Relaxed surfaces of AlLi5O4 (Pmmn)

Miller indices refer to the conventional cell with roughly a = 6.4 Å, b = 6.3 Å, c = 4.6 Å. A slab's termination, or an adsorbate's site, needn't be the most stable one. Unless it was free, the lattice is the bulk crystal's, which may come from another functional.

A (101) slab (6 Al, 30 Li and 24 O atoms), relaxed in r2SCAN:
60
Lattice="6.2723 0 0 0 7.8667 0 0 0 25.0042" pbc="T T F"
O 4.704 6.39 7.06
Li 3.421 5.172 7.202
Li 5.988 5.172 7.202
Li 3.216 1.778 7.705
Li 6.193 1.778 7.705
O 0.067 3.667 8.123
O 3.069 3.667 8.123
O 4.704 1.133 8.635
Al 4.704 7.189 8.599
O 1.568 1.401 8.736
Al 1.568 3.182 8.881
Li 1.568 7.314 8.935
Li 4.704 3.139 8.995
O 3.235 6.782 9.51
O 6.173 6.782 9.51
Li 3.203 4.903 9.816
Li 6.206 4.903 9.816
Li 3.151 0.88 9.919
Li 6.258 0.88 9.919
O 1.568 3.861 10.507
O 4.704 3.976 10.76
Li 0.072 2.988 11.395
Li 3.064 2.988 11.395
Li 3.227 6.927 11.38
Li 6.182 6.927 11.38
O 0.077 1.118 11.828
O 3.06 1.118 11.828
Li 1.568 4.68 12.315
Al 4.704 4.621 12.414
O 4.704 6.388 12.519
O 1.568 6.663 12.485
Al 1.568 0.564 12.59
Li 4.704 0.505 12.689
O 3.213 4.067 13.177
O 6.196 4.067 13.177
Li 3.209 2.196 13.61
Li 6.2 2.196 13.61
Li 0.09 6.124 13.624
Li 3.046 6.124 13.624
O 1.568 1.208 14.244
O 4.704 1.323 14.498
Li 0.015 4.304 15.085
Li 3.122 4.304 15.085
Li 0.067 0.281 15.188
Li 3.069 0.281 15.188
O 0.099 6.269 15.495
O 3.037 6.269 15.495
Li 1.568 2.045 16.009
Al 4.704 2.002 16.123
Li 4.704 5.737 16.069
O 4.704 3.784 16.268
O 1.568 4.052 16.369
Al 1.568 5.862 16.405
O 3.203 1.517 16.881
O 6.205 1.517 16.881
Li 0.08 3.406 17.299
Li 3.057 3.406 17.299
Li 0.285 0.012 17.803
Li 2.852 0.012 17.803
O 1.568 6.661 17.944

A (011) slab (6 Al, 30 Li and 24 O atoms), relaxed in r2SCAN:
60
Lattice="6.3861 0 0 0 7.7746 0 0 0 24.8537" pbc="T T F"
Li 1.597 7.276 7.237
O 1.597 5.392 7.261
Li 3.309 5.887 7.701
Li 6.27 5.887 7.701
Li 0.223 1.888 7.851
Li 2.97 1.888 7.851
O 3.272 7.756 7.919
O 6.307 7.756 7.919
O 4.79 2.269 8.547
Al 4.79 0.509 8.64
O 1.597 2.784 8.818
Al 1.597 4.551 8.781
O 0.098 5.085 9.584
O 3.095 5.085 9.584
Li 3.549 3.166 9.67
Li 6.03 3.166 9.67
Li 0.325 7.04 9.748
Li 2.868 7.04 9.748
O 4.79 7.634 10.288
Li 4.79 5.698 10.401
Li 1.597 2.054 10.697
O 1.597 0.124 10.898
Li 3.531 0.721 11.451
Li 6.048 0.721 11.451
O 3.299 2.664 11.542
O 6.28 2.664 11.542
Li 0.338 4.63 11.477
Li 2.855 4.63 11.477
O 4.79 4.984 12.22
Al 4.79 3.227 12.316
Al 1.597 7.262 12.537
O 1.597 5.505 12.634
O 0.106 0.051 13.312
O 3.087 0.051 13.312
Li 0.338 1.993 13.403
Li 2.855 1.993 13.403
Li 3.531 5.859 13.376
Li 6.048 5.859 13.376
O 4.79 2.59 13.955
Li 4.79 0.66 14.156
Li 1.597 4.791 14.453
O 1.597 2.855 14.566
Li 3.518 3.449 15.106
Li 6.061 3.449 15.106
Li 0.356 7.323 15.184
Li 2.837 7.323 15.184
O 3.291 5.404 15.27
O 6.288 5.404 15.27
O 4.79 7.705 16.036
Al 4.79 5.938 16.073
Al 1.597 2.205 16.214
O 1.597 0.446 16.307
O 0.079 2.733 16.935
O 3.114 2.733 16.935
Li 3.416 0.826 17.003
Li 6.163 0.826 17.003
Li 0.116 4.602 17.153
Li 3.077 4.602 17.153
Li 4.79 3.213 17.617
O 4.79 5.097 17.593

A (100) slab (4 Al, 20 Li and 16 O atoms), relaxed in r2SCAN:
40
Lattice="4.5938 0 0 0 6.2723 0 0 0 26.6112" pbc="T T F"
O 2.115 4.704 7.118
Li 0.865 3.449 7.233
Li 0.865 5.959 7.233
Al 3.222 4.704 8.457
O 4.237 3.24 8.56
O 4.237 6.168 8.56
Li 3.453 1.568 8.699
Li 1.118 3.24 9.785
Li 1.118 6.168 9.785
O 2.352 4.704 10.03
O 2.217 1.568 10.198
Li 3.449 3.144 10.47
Li 3.449 6.264 10.47
O 0.316 0.082 11.714
Al 1.261 1.568 11.696
O 0.316 3.054 11.714
Li 1.346 4.704 11.721
Li 3.468 0.07 12.981
Li 3.468 3.066 12.981
O 2.23 1.568 13.18
O 2.364 4.704 13.431
Li 1.126 3.206 13.63
Li 1.126 6.202 13.63
Li 3.248 1.568 14.89
O 4.277 3.218 14.897
Al 3.333 4.704 14.916
O 4.277 6.19 14.897
Li 1.144 0.008 16.142
Li 1.144 3.128 16.142
O 2.376 4.704 16.414
O 2.242 1.568 16.582
Li 3.475 0.104 16.826
Li 3.475 3.032 16.826
Li 1.141 4.704 17.912
O 0.357 0.104 18.051
O 0.357 3.032 18.051
Al 1.372 1.568 18.154
Li 3.729 0.313 19.378
Li 3.729 2.823 19.378
O 2.479 1.568 19.493

A (201) slab (8 Al, 40 Li and 32 O atoms), relaxed in r2SCAN:
80
Lattice="6.2723 0 0 0 11.189 0 0 0 23.8091" pbc="T T F"
Li 3.229 2.753 7.173
Li 6.179 2.753 7.173
Li 1.568 0.044 7.328
Li 0.071 8.462 7.509
Li 3.065 8.462 7.509
Al 4.704 11.155 7.556
O 4.704 1.684 7.709
O 3.18 10.461 7.743
O 6.228 10.461 7.743
O 1.568 7.41 7.771
O 1.568 1.986 7.946
Li 0.077 6.213 7.877
Li 3.059 6.213 7.877
O 4.704 7.45 8.022
O 0.053 4.31 8.193
O 3.083 4.31 8.193
Al 1.568 3.647 8.726
Li 4.704 3.704 8.855
Li 0.152 1.169 8.968
Li 2.984 1.169 8.968
Li 3.137 9.91 9.618
Li 6.271 9.91 9.618
Li 1.568 7.4 9.689
Al 4.704 7.488 9.791
Li 3.188 4.939 10.195
Li 6.22 4.939 10.195
O 4.704 9.185 10.419
O 1.568 3.678 10.488
O 3.24 6.774 10.471
O 6.168 6.774 10.471
O 1.568 9.439 10.604
O 0.091 0.676 10.744
O 3.046 0.676 10.744
O 4.704 3.706 10.755
Li 0.076 2.597 11.036
Li 3.061 2.597 11.036
Li 4.704 10.941 11.297
Al 1.568 11.055 11.29
Li 0.104 8.462 11.477
Li 3.033 8.462 11.477
Li 3.24 6.372 12.332
Li 6.169 6.372 12.332
Al 4.704 3.778 12.519
Li 1.568 3.893 12.512
Li 3.212 1.047 12.773
Li 6.197 1.047 12.773
O 3.227 2.969 13.065
O 6.182 2.969 13.065
O 1.568 11.128 13.055
O 4.704 5.394 13.205
O 0.104 8.06 13.338
O 3.032 8.06 13.338
O 4.704 11.156 13.321
O 1.568 5.649 13.39
Li 0.052 9.895 13.614
Li 3.084 9.895 13.614
Al 1.568 7.346 14.019
Li 4.704 7.434 14.12
Li 0.001 4.924 14.191
Li 3.135 4.924 14.191
Li 3.289 2.476 14.841
Li 6.12 2.476 14.841
Li 1.568 11.13 14.954
Al 4.704 11.187 15.083
O 3.189 10.524 15.616
O 6.219 10.524 15.616
O 1.568 7.384 15.788
O 4.704 1.659 15.863
Li 3.214 8.621 15.932
Li 6.195 8.621 15.932
O 4.704 7.424 16.038
O 1.568 1.961 16.101
O 0.044 4.373 16.066
O 3.092 4.373 16.066
Al 1.568 3.679 16.253
Li 3.207 6.372 16.301
Li 6.201 6.372 16.301
Li 4.704 3.601 16.481
Li 0.093 0.892 16.637
Li 3.043 0.892 16.637
